Relaxed structures from a DFT study of Ta on Al's site in AlN (P63mc)

They can include metastable forms and reference structures, such as a clean host or a free molecule. Learned potentials proposed many of the starting structures, and made any amorphous part.

A periodic cell (Al149N150Ta, charge +2), relaxed in r2SCAN:
300
Lattice="15.5355 0 0 -7.7677 13.4541 0 0 0 14.9367" pbc="T T T"
Al -0.002 1.796 0.001
Al 3.106 1.796 0.001
Al 6.214 1.794 -0.001
Al 9.32 1.791 0
Al 12.426 1.794 -0.001
Al -1.553 4.483 0.001
Al 1.552 4.485 0
Al 4.658 4.483 0.001
Al 7.766 4.478 0.003
Al 10.874 4.478 0.003
Al -3.103 7.173 0.005
Al 0.001 7.175 0.001
Al 3.103 7.175 0.001
Al 6.208 7.173 0.005
Al 9.32 7.173 0.018
Al -4.659 9.868 0.018
Al -1.549 9.869 0.003
Al 1.552 9.868 -0.001
Al 4.653 9.869 0.002
Al 7.764 9.868 0.018
Al -6.216 12.563 0.005
Al -3.103 12.561 0.003
Al 0.001 12.559 0
Al 3.103 12.559 0
Al 6.208 12.561 0.003
N -0.002 1.795 1.901
N 3.106 1.795 1.901
N 6.214 1.794 1.899
N 9.32 1.793 1.899
N 12.426 1.794 1.899
N -1.554 4.484 1.901
N 1.552 4.485 1.9
N 4.659 4.484 1.901
N 7.766 4.481 1.902
N 10.874 4.481 1.902
N -3.105 7.174 1.906
N -0.001 7.176 1.901
N 3.105 7.176 1.901
N 6.209 7.174 1.906
N 9.32 7.177 1.931
N -4.663 9.866 1.931
N -1.552 9.868 1.902
N 1.552 9.868 1.899
N 4.656 9.868 1.902
N 7.767 9.866 1.931
N -6.216 12.561 1.906
N -3.106 12.56 1.902
N 0 12.558 1.899
N 3.105 12.558 1.899
N 6.21 12.56 1.902
Al 1.552 0.906 2.487
Al 4.661 0.903 2.485
Al 7.767 0.897 2.486
Al 10.873 0.897 2.486
Al 13.979 0.903 2.485
Al 0 3.589 2.487
Al 3.104 3.589 2.487
Al 6.209 3.584 2.485
Al 9.32 3.582 2.486
Al 12.431 3.584 2.485
Al -1.547 6.274 2.487
Al 1.552 6.277 2.487
Al 4.651 6.274 2.487
Al 7.754 6.267 2.48
Al 10.886 6.267 2.48
Al -3.092 8.965 2.48
Al 0.004 8.968 2.485
Al 3.1 8.968 2.485
Al 6.196 8.965 2.48
Al 9.32 8.97 2.491
Al -4.658 11.677 2.48
Al -1.55 11.664 2.486
Al 1.552 11.661 2.486
Al 4.654 11.664 2.486
Al 7.762 11.677 2.48
N 1.552 0.901 4.391
N 4.659 0.901 4.387
N 7.766 0.897 4.388
N 10.874 0.897 4.388
N 13.981 0.901 4.387
N 0 3.589 4.389
N 3.105 3.589 4.389
N 6.209 3.586 4.387
N 9.32 3.587 4.389
N 12.43 3.586 4.387
N -1.552 6.277 4.391
N 1.552 6.278 4.389
N 4.656 6.277 4.391
N 7.756 6.27 4.39
N 10.884 6.27 4.39
N -3.096 8.965 4.39
N 0.002 8.968 4.387
N 3.102 8.968 4.387
N 6.2 8.965 4.39
N -4.659 11.674 4.39
N -1.554 11.661 4.389
N 1.552 11.66 4.388
N 4.658 11.661 4.389
N 7.764 11.674 4.39
N 9.32 8.97 4.455
Al 9.32 7.131 4.893
Al -4.623 9.889 4.893
Al 7.727 9.889 4.893
Al -0.003 1.799 4.975
Al 3.107 1.799 4.975
Al 6.215 1.793 4.973
Al 9.32 1.789 4.975
Al 12.425 1.793 4.973
Al -1.551 4.481 4.975
Al 1.552 4.485 4.976
Al 4.656 4.481 4.975
Al 7.761 4.466 4.97
Al 10.878 4.466 4.97
Al -3.096 7.168 4.969
Al 0.004 7.175 4.975
Al 3.101 7.175 4.975
Al 6.2 7.168 4.968
Al -1.536 9.872 4.97
Al 1.552 9.869 4.973
Al 4.64 9.872 4.97
Al -6.216 12.572 4.969
Al -3.095 12.571 4.97
Al 0.003 12.56 4.975
Al 3.101 12.56 4.975
Al 6.199 12.571 4.97
N -0.003 1.793 6.878
N 3.108 1.793 6.878
N 6.216 1.792 6.875
N 9.32 1.791 6.876
N 12.424 1.792 6.875
N -1.557 4.484 6.878
N 1.552 4.485 6.877
N 4.661 4.484 6.878
N 7.764 4.468 6.874
N 10.876 4.468 6.874
N 9.32 7.112 6.857
N -3.111 7.177 6.879
N -0.001 7.178 6.878
N 3.105 7.178 6.878
N 6.216 7.177 6.879
N -4.606 9.899 6.857
N -1.539 9.873 6.874
N 1.552 9.87 6.875
N 4.643 9.873 6.874
N 7.711 9.899 6.857
N -6.216 12.554 6.879
N -3.095 12.568 6.874
N 0.002 12.559 6.876
N 3.103 12.559 6.876
N 6.199 12.568 6.874
Ta 9.32 8.97 7.404
Al 1.552 0.916 7.469
Al 4.667 0.912 7.469
Al 7.769 0.896 7.468
Al 10.871 0.896 7.468
Al 13.973 0.912 7.469
Al 0.001 3.589 7.468
Al 3.103 3.589 7.468
Al 6.204 3.574 7.469
Al 9.32 3.572 7.47
Al 12.436 3.575 7.469
Al 7.709 6.218 7.482
Al 10.931 6.218 7.482
Al -1.538 6.269 7.469
Al 1.552 6.276 7.468
Al 4.643 6.269 7.469
Al -3.027 8.95 7.482
Al 0.015 8.969 7.469
Al 3.09 8.969 7.469
Al 6.131 8.95 7.482
Al -4.638 11.741 7.482
Al -1.541 11.669 7.47
Al 1.552 11.663 7.468
Al 4.645 11.669 7.47
Al 7.742 11.741 7.482
N 1.552 0.894 9.367
N 4.659 0.898 9.367
N 7.766 0.898 9.367
N 10.874 0.898 9.367
N 13.981 0.898 9.367
N -0.001 3.588 9.366
N 3.106 3.588 9.366
N 6.212 3.588 9.367
N 9.32 3.59 9.369
N 12.428 3.588 9.367
N -1.558 6.28 9.367
N 1.552 6.279 9.366
N 4.662 6.28 9.367
N 7.767 6.279 9.366
N 10.873 6.28 9.366
N -3.109 8.97 9.366
N -0.001 8.969 9.367
N 3.106 8.969 9.367
N 6.214 8.97 9.366
N 9.32 8.97 9.351
N -4.662 11.66 9.366
N -1.556 11.66 9.369
N 1.552 11.66 9.367
N 4.661 11.66 9.369
N 7.767 11.66 9.366
Al -0.002 1.798 9.961
Al 3.106 1.798 9.961
Al 6.214 1.793 9.962
Al 9.32 1.79 9.96
Al 12.425 1.793 9.962
Al -1.552 4.482 9.961
Al 1.552 4.485 9.959
Al 4.656 4.482 9.961
Al 7.763 4.468 9.969
Al 10.877 4.468 9.969
Al 9.32 7.113 9.999
Al -3.098 7.17 9.974
Al 0.002 7.174 9.961
Al 3.102 7.174 9.961
Al 6.203 7.17 9.974
Al -4.608 9.898 9.999
Al -1.539 9.872 9.969
Al 1.552 9.868 9.962
Al 4.643 9.872 9.969
Al 7.712 9.898 9.999
Al -6.216 12.569 9.974
Al -3.096 12.569 9.969
Al 0.002 12.56 9.961
Al 3.102 12.56 9.96
Al 6.2 12.569 9.969
N -0.001 1.793 11.858
N 3.105 1.793 11.858
N 6.213 1.794 11.858
N 9.32 1.795 11.857
N 12.427 1.794 11.858
N -1.556 4.486 11.858
N 1.552 4.485 11.857
N 4.66 4.486 11.858
N 7.767 4.489 11.862
N 10.873 4.489 11.862
N -3.111 7.177 11.865
N -0.002 7.176 11.858
N 3.107 7.176 11.858
N 6.216 7.177 11.865
N 9.32 7.181 11.867
N -4.666 9.864 11.867
N -1.559 9.865 11.862
N 1.552 9.866 11.858
N 4.663 9.865 11.862
N 7.771 9.864 11.867
N -6.216 12.554 11.865
N -3.112 12.555 11.862
N -0.002 12.557 11.857
N 3.107 12.557 11.857
N 6.216 12.555 11.862
Al 7.767 0.897 12.449
Al 10.873 0.897 12.449
Al 0 3.589 12.449
Al 3.105 3.589 12.449
Al 1.552 6.277 12.449
Al 1.552 11.661 12.449
Al 1.552 0.903 12.453
Al 4.659 0.9 12.451
Al 13.981 0.9 12.451
Al 6.21 3.586 12.451
Al 9.32 3.585 12.453
Al 12.43 3.586 12.451
Al -1.55 6.276 12.453
Al 4.654 6.276 12.453
Al 7.76 6.274 12.467
Al 10.879 6.274 12.467
Al -3.102 8.967 12.467
Al 0.001 8.968 12.451
Al 3.103 8.968 12.451
Al 6.206 8.967 12.466
Al 9.32 8.97 12.477
Al -4.661 11.668 12.467
Al -1.552 11.662 12.453
Al 4.656 11.662 12.453
Al 7.765 11.668 12.467
N 1.552 0.897 14.349
N 4.659 0.897 14.348
N 7.766 0.897 14.347
N 10.874 0.897 14.347
N 13.981 0.897 14.348
N -0.001 3.588 14.347
N 3.106 3.588 14.347
N 6.213 3.589 14.348
N 9.32 3.588 14.35
N 12.427 3.589 14.348
N -1.555 6.279 14.349
N 1.552 6.279 14.347
N 4.66 6.279 14.349
N -0.002 8.969 14.348
N 3.106 8.969 14.348
N -1.555 11.66 14.35
N 1.552 11.66 14.347
N 4.659 11.66 14.35
N 7.769 6.281 14.361
N 10.871 6.281 14.361
N -3.111 8.971 14.361
N 6.216 8.971 14.361
N 9.32 8.97 14.37
N -4.662 11.657 14.361
N 7.767 11.657 14.361

A periodic cell (Al149N150Ta, charge +1, net moment 1 μB), relaxed in r2SCAN:
300
Lattice="15.5355 0 0 -7.7677 13.4541 0 0 0 14.9367" pbc="T T T"
Al 0 1.791 0.001
Al 3.106 1.793 -0.001
Al 6.213 1.796 0
Al 9.32 1.796 0
Al 12.429 1.794 0
Al -1.555 4.48 0
Al 1.553 4.48 0.001
Al 4.661 4.484 0.001
Al 7.767 4.485 0
Al 10.872 4.484 0
Al -3.111 7.174 0
Al -0.001 7.176 0.015
Al 3.11 7.174 0.002
Al 6.214 7.175 0.001
Al 9.319 7.175 0
Al -1.553 9.865 0.014
Al 1.552 9.866 0.015
Al 4.664 9.869 0.001
Al 7.768 9.867 -0.001
Al -6.215 12.557 0
Al -0.001 12.561 0
Al 3.11 12.56 0
Al 6.216 12.558 0.001
N 0 1.792 1.9
N 3.106 1.793 1.898
N 6.213 1.796 1.9
N 9.32 1.796 1.9
N 12.429 1.793 1.899
N -1.555 4.48 1.899
N 1.552 4.481 1.9
N 4.66 4.485 1.901
N 7.766 4.485 1.9
N 10.873 4.484 1.9
N -3.112 7.172 1.898
N -0.001 7.18 1.93
N 3.109 7.174 1.902
N 6.213 7.176 1.901
N 9.319 7.175 1.9
N -4.664 9.868 1.897
N -1.549 9.864 1.928
N 1.549 9.865 1.93
N 4.663 9.869 1.9
N 7.767 9.868 1.898
N -6.215 12.557 1.899
N -3.11 12.559 1.897
N 0 12.563 1.898
N 3.11 12.56 1.899
N 6.215 12.558 1.901
Al 1.553 0.896 2.488
Al 4.659 0.9 2.485
Al 7.767 0.904 2.488
Al 10.875 0.902 2.486
Al 13.982 0.897 2.488
Al -0.002 3.583 2.487
Al 3.109 3.584 2.486
Al 6.214 3.589 2.488
Al 9.319 3.589 2.489
Al 12.424 3.585 2.486
Al -1.567 6.268 2.48
Al 1.563 6.269 2.481
Al 4.664 6.276 2.49
Al 7.766 6.278 2.488
Al 10.868 6.276 2.488
Al -3.121 8.964 2.479
Al -0.001 8.97 2.514
Al 3.12 8.966 2.481
Al 6.218 8.969 2.486
Al 9.317 8.969 2.485
Al -4.664 11.662 2.486
Al -1.556 11.675 2.479
Al 1.555 11.677 2.48
Al 4.663 11.663 2.487
Al 7.768 11.661 2.488
N 1.553 0.897 4.388
N 4.659 0.902 4.385
N 7.766 0.903 4.39
N 10.874 0.904 4.386
N 13.981 0.897 4.389
N -0.003 3.586 4.39
N 3.11 3.584 4.386
N 6.212 3.59 4.389
N 9.317 3.59 4.389
N 12.421 3.585 4.386
N -1.57 6.264 4.38
N 1.564 6.266 4.384
N 4.659 6.279 4.393
N 7.764 6.279 4.389
N 10.869 6.276 4.39
N -3.126 8.961 4.377
N 3.124 8.966 4.384
N 6.218 8.969 4.386
N 9.316 8.967 4.385
N -4.661 11.66 4.388
N -1.556 11.68 4.377
N 1.557 11.681 4.38
N 4.661 11.663 4.39
N 7.768 11.66 4.388
N 0.001 8.969 4.491
Al -0.003 7.112 4.922
Al -1.608 9.898 4.928
Al 1.606 9.9 4.922
Al -0.001 1.789 4.978
Al 3.106 1.792 4.976
Al 6.211 1.799 4.976
Al 9.321 1.799 4.977
Al 12.428 1.794 4.976
Al -1.563 4.467 4.975
Al 1.557 4.466 4.974
Al 4.66 4.483 4.977
Al 7.765 4.486 4.978
Al 10.87 4.482 4.977
Al -3.118 7.17 4.973
Al 3.11 7.174 4.974
Al 6.215 7.176 4.977
Al 9.315 7.175 4.976
Al -4.676 9.868 4.973
Al 4.678 9.872 4.974
Al 7.768 9.868 4.976
Al -6.216 12.558 4.977
Al -3.116 12.57 4.973
Al -0.001 12.569 4.973
Al 3.117 12.574 4.975
Al 6.218 12.56 4.978
N -1.66 9.927 6.83
N 0 1.788 6.878
N 3.105 1.791 6.877
N 6.21 1.798 6.878
N 9.32 1.797 6.88
N 12.43 1.793 6.877
N -1.569 4.452 6.877
N 1.558 4.457 6.875
N 4.655 4.487 6.879
N 7.764 4.487 6.879
N 10.872 4.484 6.88
N -0.033 7.022 6.85
N -3.111 7.177 6.88
N 3.09 7.185 6.881
N 6.209 7.178 6.879
N 9.315 7.177 6.878
N -4.684 9.87 6.874
N 4.687 9.876 6.875
N 7.768 9.869 6.877
N 1.67 9.971 6.851
N -6.216 12.558 6.877
N -3.122 12.575 6.874
N -0.003 12.56 6.88
N 3.128 12.586 6.877
N 6.219 12.56 6.878
Ta 0.051 8.94 7.29
Al 1.553 0.895 7.468
Al 4.655 0.907 7.47
Al 7.763 0.912 7.47
Al 10.881 0.916 7.473
Al 13.983 0.896 7.469
Al -0.004 3.572 7.471
Al 3.113 3.573 7.472
Al 6.212 3.592 7.469
Al 9.315 3.591 7.47
Al 12.415 3.572 7.473
Al -1.617 6.21 7.492
Al 1.587 6.216 7.483
Al 4.664 6.276 7.47
Al 7.763 6.278 7.469
Al 10.859 6.275 7.47
Al -3.163 8.969 7.479
Al 3.178 8.971 7.483
Al 6.23 8.971 7.472
Al 9.309 8.969 7.47
Al -4.668 11.664 7.468
Al -1.581 11.708 7.479
Al 1.582 11.749 7.492
Al 4.672 11.671 7.471
Al 7.769 11.662 7.468
N 1.554 0.896 9.368
N 4.662 0.896 9.37
N 7.767 0.896 9.369
N 10.874 0.9 9.372
N 13.981 0.897 9.369
N -0.001 3.586 9.37
N 3.108 3.585 9.37
N 6.213 3.589 9.368
N 9.319 3.589 9.369
N 12.425 3.587 9.372
N -1.556 6.273 9.378
N 1.557 6.269 9.368
N 4.658 6.28 9.368
N 7.766 6.279 9.368
N 10.875 6.279 9.369
N -3.104 8.967 9.368
N 0.02 8.958 9.365
N 3.117 8.971 9.369
N 6.217 8.97 9.371
N 9.323 8.969 9.37
N -4.658 11.659 9.368
N -1.551 11.659 9.368
N 1.557 11.665 9.378
N 4.661 11.662 9.371
N 7.769 11.66 9.368
Al 0 1.79 9.96
Al 3.107 1.79 9.962
Al 6.213 1.796 9.961
Al 9.32 1.797 9.962
Al 12.429 1.793 9.964
Al -1.556 4.473 9.971
Al 1.555 4.471 9.968
Al 4.661 4.484 9.961
Al 7.766 4.486 9.96
Al 10.871 4.484 9.962
Al 0.008 7.15 9.977
Al -3.112 7.173 9.97
Al 3.11 7.174 9.968
Al 6.215 7.176 9.961
Al 9.319 7.175 9.961
Al -4.664 9.868 9.964
Al -1.559 9.87 9.96
Al 1.58 9.873 9.977
Al 4.673 9.872 9.968
Al 7.771 9.868 9.962
Al -6.214 12.557 9.959
Al -3.111 12.559 9.964
Al 0 12.562 9.97
Al 3.116 12.565 9.971
Al 6.218 12.559 9.96
N 0 1.793 11.859
N 3.107 1.793 11.86
N 6.214 1.794 11.859
N 9.32 1.794 11.859
N 12.429 1.794 11.861
N -1.554 4.484 11.866
N 1.553 4.485 11.864
N 4.659 4.486 11.859
N 7.766 4.485 11.858
N 10.874 4.485 11.859
N -3.106 7.176 11.865
N 0 7.175 11.865
N 3.104 7.177 11.864
N 6.213 7.176 11.859
N 9.321 7.175 11.859
N -4.658 9.865 11.861
N -1.549 9.863 11.857
N 1.554 9.866 11.865
N 4.66 9.866 11.864
N 7.769 9.866 11.86
N -6.213 12.556 11.857
N -3.105 12.555 11.861
N 0 12.556 11.865
N 3.107 12.557 11.866
N 6.215 12.557 11.859
Al 1.554 0.896 12.449
Al 4.661 0.897 12.449
Al 13.982 0.896 12.45
Al 6.214 3.588 12.449
Al 9.319 3.589 12.449
Al 7.767 6.278 12.449
Al 9.321 8.968 12.449
Al -4.661 11.66 12.449
Al 7.769 11.66 12.449
Al 7.767 0.9 12.45
Al 10.874 0.9 12.452
Al 0 3.584 12.453
Al 3.109 3.586 12.451
Al 12.425 3.587 12.452
Al -1.555 6.276 12.458
Al 1.555 6.276 12.46
Al 4.662 6.278 12.45
Al 10.872 6.277 12.45
Al -3.106 8.97 12.455
Al 0.001 8.969 12.46
Al 3.11 8.969 12.46
Al 6.217 8.969 12.451
Al -1.554 11.659 12.455
Al 1.555 11.663 12.458
Al 4.664 11.662 12.453
N 1.553 0.896 14.347
N 4.661 0.897 14.347
N 7.767 0.898 14.348
N 10.874 0.898 14.349
N 13.982 0.897 14.348
N 3.107 3.588 14.349
N 6.213 3.588 14.348
N 9.32 3.588 14.348
N 12.427 3.588 14.349
N 4.66 6.279 14.349
N 7.766 6.279 14.348
N 10.873 6.278 14.348
N 6.214 8.969 14.349
N 9.321 8.969 14.347
N -4.661 11.66 14.347
N 7.768 11.66 14.347
N 0 3.586 14.35
N -1.551 6.28 14.358
N 1.55 6.28 14.359
N -3.104 8.971 14.356
N 0.001 8.969 14.362
N 3.104 8.971 14.359
N -1.553 11.656 14.356
N 1.554 11.657 14.358
N 4.662 11.661 14.35
Al -4.664 9.868 14.935
Al -3.11 12.559 14.935

A periodic cell (Al149N150Ta, net moment 2 μB), relaxed in r2SCAN:
300
Lattice="15.5355 0 0 -7.7677 13.4541 0 0 0 14.9367" pbc="T T T"
Al -0.001 1.795 0.001
Al 3.105 1.795 0.001
Al 6.213 1.794 0
Al 9.32 1.793 0.002
Al 12.427 1.794 0
Al -1.554 4.485 0.001
Al 1.552 4.485 0.001
Al 4.658 4.485 0.001
Al -0.001 7.175 0.001
Al 3.105 7.175 0.001
Al 9.32 7.18 0.008
Al -4.666 9.864 0.008
Al 1.552 9.867 0
Al 7.77 9.864 0.008
Al -0.001 12.558 0.002
Al 3.105 12.558 0.002
N -0.001 1.795 1.9
N 3.105 1.795 1.9
N 6.214 1.794 1.898
N 9.32 1.793 1.901
N 12.426 1.794 1.898
N -1.554 4.485 1.9
N 1.552 4.485 1.901
N 4.658 4.485 1.9
N 7.766 4.481 1.895
N 10.873 4.481 1.895
N -3.104 7.173 1.892
N -0.001 7.175 1.9
N 3.105 7.175 1.9
N 6.208 7.173 1.892
N 9.32 7.183 1.92
N -4.668 9.863 1.92
N -1.552 9.869 1.895
N 1.552 9.868 1.898
N 4.656 9.869 1.895
N 7.772 9.863 1.92
N -6.216 12.562 1.892
N -3.105 12.559 1.895
N -0.001 12.558 1.901
N 3.105 12.558 1.901
N 6.209 12.559 1.895
Al 1.552 0.899 2.49
Al 4.66 0.899 2.487
Al 7.766 0.897 2.49
Al 10.873 0.897 2.49
Al 13.98 0.899 2.487
Al -0.001 3.588 2.49
Al 3.105 3.588 2.49
Al 6.212 3.586 2.487
Al 9.32 3.587 2.488
Al 12.428 3.586 2.487
Al -1.553 6.278 2.49
Al 1.552 6.278 2.49
Al 4.657 6.278 2.49
Al 7.757 6.273 2.48
Al 10.882 6.273 2.48
Al -3.099 8.965 2.48
Al 0.001 8.969 2.487
Al 3.104 8.969 2.487
Al 6.203 8.965 2.48
Al 9.32 8.97 2.529
Al -4.661 11.671 2.48
Al -1.554 11.661 2.488
Al 1.552 11.66 2.49
Al 4.658 11.661 2.488
Al 7.766 11.671 2.48
N 1.552 0.899 4.392
N 4.66 0.903 4.385
N 7.766 0.897 4.389
N 10.874 0.897 4.389
N 13.98 0.903 4.385
N 0 3.589 4.39
N 3.105 3.589 4.39
N 6.208 3.584 4.385
N 9.32 3.587 4.39
N 12.432 3.584 4.385
N -1.553 6.278 4.392
N 1.552 6.278 4.39
N 4.657 6.278 4.392
N 7.749 6.264 4.372
N 10.891 6.264 4.372
N -3.087 8.962 4.372
N 0.004 8.967 4.385
N 3.1 8.967 4.385
N 6.191 8.962 4.372
N -4.658 11.683 4.372
N -1.554 11.661 4.39
N 1.552 11.66 4.389
N 4.658 11.661 4.39
N 7.762 11.683 4.372
N 9.32 8.97 4.491
Al -0.002 1.795 4.979
Al 3.106 1.795 4.979
Al 6.213 1.794 4.978
Al 9.32 1.792 4.98
Al 12.427 1.794 4.978
Al -1.554 4.484 4.979
Al 1.552 4.485 4.979
Al 4.658 4.484 4.979
Al 7.759 4.474 4.978
Al 10.88 4.474 4.978
Al 9.32 7.107 4.954
Al -3.108 7.176 4.978
Al 0 7.176 4.979
Al 3.104 7.176 4.979
Al 6.213 7.176 4.978
Al -4.603 9.901 4.954
Al -1.542 9.866 4.978
Al 1.552 9.866 4.978
Al 4.646 9.866 4.978
Al 7.707 9.901 4.954
Al -6.216 12.557 4.978
Al -3.102 12.569 4.978
Al 0 12.558 4.98
Al 3.104 12.558 4.98
Al 6.206 12.569 4.978
N 9.32 6.951 6.835
N -4.468 9.979 6.835
N 7.572 9.979 6.835
N -0.002 1.797 6.881
N 3.106 1.796 6.881
N 6.215 1.793 6.878
N 9.32 1.788 6.879
N 12.425 1.793 6.878
N 7.748 4.446 6.877
N 10.891 4.446 6.877
N -1.553 4.484 6.881
N 1.552 4.485 6.879
N 4.657 4.484 6.881
N -3.112 7.178 6.884
N 0.001 7.175 6.881
N 3.104 7.175 6.881
N 6.216 7.178 6.884
N -1.512 9.871 6.877
N 1.552 9.868 6.878
N 4.617 9.871 6.877
N -6.216 12.554 6.884
N -3.083 12.593 6.877
N 0.004 12.56 6.879
N 3.101 12.56 6.879
N 6.188 12.592 6.877
Ta 9.32 8.969 7.165
Al 1.552 0.902 7.471
Al 4.666 0.913 7.474
Al 7.767 0.897 7.469
Al 10.873 0.897 7.469
Al 13.973 0.913 7.474
Al 0.001 3.589 7.47
Al 3.103 3.589 7.47
Al 6.203 3.574 7.474
Al 9.32 3.579 7.468
Al 12.437 3.574 7.474
Al 7.737 6.218 7.487
Al 10.903 6.218 7.487
Al -1.55 6.276 7.471
Al 1.552 6.276 7.47
Al 4.655 6.276 7.471
Al -3.042 8.975 7.487
Al 0.016 8.968 7.474
Al 3.089 8.968 7.474
Al 6.146 8.975 7.486
Al -4.624 11.716 7.487
Al -1.547 11.665 7.468
Al 1.552 11.661 7.469
Al 4.651 11.665 7.468
Al 7.729 11.716 7.487
N 1.552 0.898 9.371
N 4.66 0.901 9.374
N 7.766 0.897 9.37
N 10.874 0.897 9.37
N 13.98 0.901 9.374
N 0 3.588 9.37
N 3.105 3.588 9.37
N 6.21 3.585 9.374
N 9.32 3.586 9.37
N 12.43 3.585 9.374
N -1.554 6.278 9.371
N 1.552 6.278 9.37
N 4.658 6.278 9.371
N 7.76 6.269 9.377
N 10.88 6.269 9.377
N -3.097 8.969 9.377
N 0.002 8.969 9.374
N 3.102 8.969 9.374
N 6.201 8.969 9.377
N 9.32 8.969 9.369
N -4.657 11.671 9.377
N -1.554 11.661 9.37
N 1.552 11.66 9.37
N 4.658 11.661 9.37
N 7.761 11.671 9.377
Al 9.32 7.181 9.944
Al -4.667 9.864 9.944
Al 7.772 9.863 9.944
Al -0.001 1.795 9.961
Al 3.106 1.795 9.961
Al 6.214 1.794 9.964
Al 9.32 1.793 9.959
Al 12.426 1.794 9.964
Al -1.554 4.484 9.961
Al 1.552 4.485 9.96
Al 4.658 4.484 9.961
Al 7.766 4.479 9.967
Al 10.874 4.479 9.967
Al -3.108 7.175 9.965
Al 0 7.175 9.961
Al 3.105 7.175 9.961
Al 6.212 7.175 9.965
Al -1.549 9.869 9.967
Al 1.552 9.868 9.964
Al 4.654 9.869 9.967
Al -6.216 12.558 9.965
Al -3.103 12.561 9.967
Al 0 12.558 9.959
Al 3.104 12.558 9.959
Al 6.208 12.561 9.967
N -0.001 1.795 11.86
N 3.106 1.795 11.86
N 6.213 1.794 11.862
N 9.32 1.793 11.859
N 12.426 1.794 11.862
N -1.554 4.485 11.86
N 1.552 4.485 11.86
N 4.659 4.485 11.86
N 7.766 4.483 11.864
N 10.874 4.483 11.864
N -3.108 7.176 11.864
N -0.001 7.175 11.86
N 3.105 7.175 11.86
N 6.213 7.176 11.864
N 9.32 7.174 11.855
N -4.66 9.868 11.855
N -1.553 9.868 11.864
N 1.552 9.867 11.862
N 4.657 9.868 11.864
N 7.765 9.868 11.854
N -6.216 12.558 11.864
N -3.107 12.559 11.864
N 0 12.558 11.859
N 3.105 12.558 11.859
N 6.211 12.559 11.864
Al 1.552 0.898 12.449
Al 4.659 0.898 12.45
Al 7.767 0.897 12.449
Al 10.873 0.897 12.449
Al 13.981 0.898 12.45
Al -0.001 3.588 12.449
Al 3.105 3.588 12.449
Al 6.212 3.588 12.45
Al 12.428 3.588 12.45
Al -1.554 6.278 12.449
Al 1.552 6.278 12.449
Al 4.659 6.278 12.449
Al 7.77 6.28 12.448
Al 10.87 6.28 12.448
Al -3.111 8.972 12.448
Al 0 8.969 12.45
Al 3.105 8.969 12.45
Al 6.215 8.972 12.448
Al 9.32 8.97 12.439
Al -4.661 11.657 12.448
Al 1.552 11.661 12.449
Al 7.766 11.657 12.448
Al 9.32 3.586 12.45
Al -1.553 11.662 12.45
Al 4.657 11.662 12.45
N 1.552 0.899 14.347
N 4.659 0.898 14.348
N 7.767 0.897 14.348
N 10.873 0.897 14.348
N 13.981 0.898 14.348
N -0.001 3.588 14.348
N 3.105 3.588 14.349
N 6.212 3.588 14.348
N 9.32 3.586 14.348
N 12.428 3.588 14.348
N -1.553 6.278 14.347
N 1.552 6.278 14.349
N 4.658 6.278 14.347
N -0.001 8.968 14.348
N 3.105 8.968 14.348
N 9.32 8.97 14.348
N -1.553 11.662 14.348
N 1.552 11.661 14.348
N 4.657 11.662 14.348
N 7.769 6.28 14.352
N 10.871 6.28 14.352
N -3.111 8.972 14.352
N 6.215 8.971 14.352
N -4.661 11.658 14.352
N 7.766 11.658 14.352
Al 7.767 4.483 14.934
Al 10.873 4.483 14.934
Al -3.107 7.175 14.932
Al 6.211 7.175 14.932
Al -1.553 9.868 14.934
Al 4.658 9.868 14.934
Al -6.216 12.559 14.932
Al -3.107 12.558 14.934
Al 6.211 12.558 14.934
